Relaxed structures from a DFT study of Ge on C's site next to N on C's site in C (Fd-3m)

They can include metastable forms, forms that only their symmetry keeps from distorting, and reference structures, such as a clean host or a free molecule. Many lattices were held, and may come from another functional. Learned potentials proposed many of the starting structures, and made any amorphous part.

A supercell with the defect (214 C, 1 Ge and 1 N atoms, charge -1), relaxed in r2SCAN:
216
Lattice="0 0 10.6793 0 -10.6793 0 10.6793 0 0" pbc="T T T"
C 0.435 -10.249 0.443
C 4.009 -10.244 0.441
C 7.571 -10.236 0.444
C 2.208 -8.506 0.428
C 5.8 -8.482 0.442
C 9.327 -8.47 0.442
C 3.997 -6.835 0.431
C 0.411 -6.721 0.433
C 7.558 -6.674 0.445
C 9.343 -4.899 0.449
C 7.571 -3.11 0.449
C 4.069 -3.048 0.428
C 2.228 -1.33 0.448
C 5.812 -1.312 0.443
C 9.337 -1.33 0.45
C 5.776 -4.882 0.462
C 0.428 -3.093 0.47
Ge 2.346 -4.919 0.566
C 3.111 -9.369 1.332
C 6.683 -9.354 1.333
C 10.212 -9.367 1.336
C 1.283 -7.648 1.336
C 4.918 -7.62 1.328
C 8.446 -7.566 1.334
N 3.065 -6.291 1.288
C 6.665 -5.779 1.335
C 10.228 -5.789 1.337
C 8.453 -4.005 1.339
C 3.12 -2.202 1.34
C 6.703 -2.196 1.341
C 10.216 -2.207 1.341
C 1.329 -0.448 1.338
C 4.904 -0.44 1.336
C 8.455 -0.44 1.338
C 4.925 -3.939 1.363
C 1.233 -3.883 1.488
C 2.221 -10.244 2.228
C 5.792 -10.236 2.228
C 9.333 -10.238 2.226
C 0.411 -8.496 2.223
C 4.009 -8.488 2.229
C 7.557 -8.45 2.224
C 2.211 -6.837 2.218
C 5.762 -6.663 2.21
C 9.339 -6.676 2.226
C 7.561 -4.892 2.227
C 5.823 -3.068 2.222
C 9.338 -3.113 2.234
C 0.437 -1.323 2.237
C 4.012 -1.322 2.231
C 7.578 -1.322 2.227
C 0.416 -4.883 2.269
C 4.105 -4.673 2.32
C 2.209 -3.049 2.288
C 1.324 -9.362 3.12
C 4.898 -9.355 3.118
C 8.449 -9.34 3.115
C 3.107 -7.621 3.139
C 6.66 -7.554 3.109
C 10.228 -7.572 3.112
C 1.356 -5.79 3.102
C 8.448 -5.783 3.117
C 4.868 -5.73 3.087
C 6.68 -3.992 3.116
C 10.212 -4.008 3.147
C 3.144 -3.94 3.145
C 4.906 -2.201 3.125
C 8.456 -2.221 3.121
C 3.116 -0.44 3.124
C 6.681 -0.439 3.119
C 10.226 -0.441 3.121
C 1.333 -2.182 3.153
C 0.438 -10.238 4.012
C 4.008 -10.236 4.011
C 7.564 -10.228 4.006
C 2.222 -8.482 4.02
C 9.339 -8.453 4.005
C 5.78 -8.449 4
C 0.454 -6.681 3.996
C 3.99 -6.664 3.981
C 7.557 -6.67 4.002
C 2.242 -4.883 3.994
C 5.785 -4.889 4.005
C 9.332 -4.893 4.019
C 0.442 -3.107 4.021
C 4.002 -3.069 4.042
C 7.567 -3.112 4.009
C 2.223 -1.312 4.031
C 5.791 -1.323 4.01
C 9.344 -1.334 4.01
C 3.113 -9.354 4.903
C 6.673 -9.338 4.893
C 10.23 -9.344 4.895
C 1.335 -7.572 4.894
C 4.889 -7.554 4.88
C 8.449 -7.562 4.891
C 3.115 -5.78 4.885
C 6.674 -5.776 4.895
C 10.236 -5.787 4.893
C 1.341 -4.003 4.895
C 4.896 -3.992 4.9
C 8.451 -4.004 4.904
C 3.121 -2.197 4.922
C 6.678 -2.221 4.897
C 10.233 -2.223 4.905
C 1.333 -0.437 4.908
C 4.899 -0.439 4.901
C 8.454 -0.443 4.897
C 2.224 -10.236 5.79
C 5.787 -10.228 5.784
C 9.343 -10.235 5.786
C 0.441 -8.458 5.782
C 4.004 -8.45 5.777
C 7.562 -8.452 5.782
C 2.225 -6.674 5.778
C 5.782 -6.67 5.776
C 9.342 -6.677 5.78
C 0.449 -4.896 5.782
C 4.008 -4.892 5.781
C 7.565 -4.894 5.784
C 2.23 -3.11 5.79
C 5.79 -3.112 5.787
C 9.346 -3.115 5.79
C 0.445 -1.335 5.792
C 4.008 -1.322 5.797
C 7.567 -1.333 5.787
C 1.333 -9.351 6.669
C 4.895 -9.34 6.669
C 8.453 -9.344 6.673
C 3.114 -7.566 6.666
C 6.671 -7.562 6.669
C 10.23 -7.569 6.669
C 1.335 -5.788 6.67
C 4.897 -5.783 6.668
C 8.45 -5.784 6.67
C 3.119 -4.005 6.673
C 6.684 -4.004 6.671
C 10.236 -4.008 6.675
C 1.337 -2.227 6.678
C 4.901 -2.221 6.676
C 8.458 -2.225 6.678
C 3.118 -0.44 6.675
C 6.677 -0.442 6.674
C 10.234 -0.448 6.677
C 2.222 -8.47 7.546
C 0.443 -10.24 7.563
C 4.007 -10.238 7.553
C 7.566 -10.235 7.563
C 5.785 -8.453 7.559
C 9.342 -8.458 7.561
C 0.44 -6.683 7.553
C 4.006 -6.676 7.559
C 7.56 -6.677 7.562
C 2.229 -4.899 7.563
C 5.8 -4.893 7.552
C 9.336 -4.9 7.556
C 0.45 -3.121 7.569
C 4.015 -3.113 7.558
C 7.571 -3.115 7.565
C 2.23 -1.33 7.556
C 5.791 -1.334 7.563
C 9.348 -1.338 7.567
C 3.115 -9.367 8.433
C 1.334 -7.593 8.428
C 4.891 -7.572 8.449
C 3.117 -5.789 8.449
C 10.215 -5.788 8.435
C 4.928 -4.008 8.432
C 3.121 -2.207 8.436
C 4.901 -0.441 8.446
C 10.23 -9.353 8.451
C 6.675 -9.344 8.45
C 8.448 -7.569 8.45
C 6.672 -5.786 8.457
C 1.343 -4.014 8.457
C 8.455 -4.008 8.456
C 6.685 -2.222 8.453
C 10.239 -2.233 8.459
C 1.335 -0.454 8.451
C 8.457 -0.448 8.454
C 2.223 -10.249 9.334
C 5.792 -10.238 9.338
C 9.343 -10.24 9.343
C 0.438 -8.472 9.337
C 4.003 -8.496 9.311
C 7.562 -8.458 9.341
C 2.214 -6.72 9.31
C 9.334 -6.683 9.34
C 0.424 -4.922 9.323
C 4.049 -4.883 9.315
C 7.563 -4.895 9.348
C 2.251 -3.093 9.327
C 5.802 -3.107 9.341
C 9.35 -3.121 9.349
C 0.448 -1.344 9.347
C 4.018 -1.323 9.336
C 7.572 -1.335 9.344
C 5.776 -6.68 9.353
C 1.243 -5.894 10.143
C 3.268 -3.883 10.132
C 1.324 -9.373 10.224
C 4.9 -9.362 10.223
C 8.449 -9.351 10.233
C 3.116 -7.646 10.183
C 6.674 -7.571 10.235
C 10.208 -7.593 10.234
C 8.45 -5.788 10.235
C 6.675 -4.002 10.24
C 10.237 -4.014 10.243
C 1.344 -2.226 10.243
C 4.933 -2.182 10.232
C 8.458 -2.227 10.237
C 10.231 -0.454 10.235
C 3.118 -0.448 10.229
C 6.688 -0.437 10.232
C 4.882 -5.788 10.256
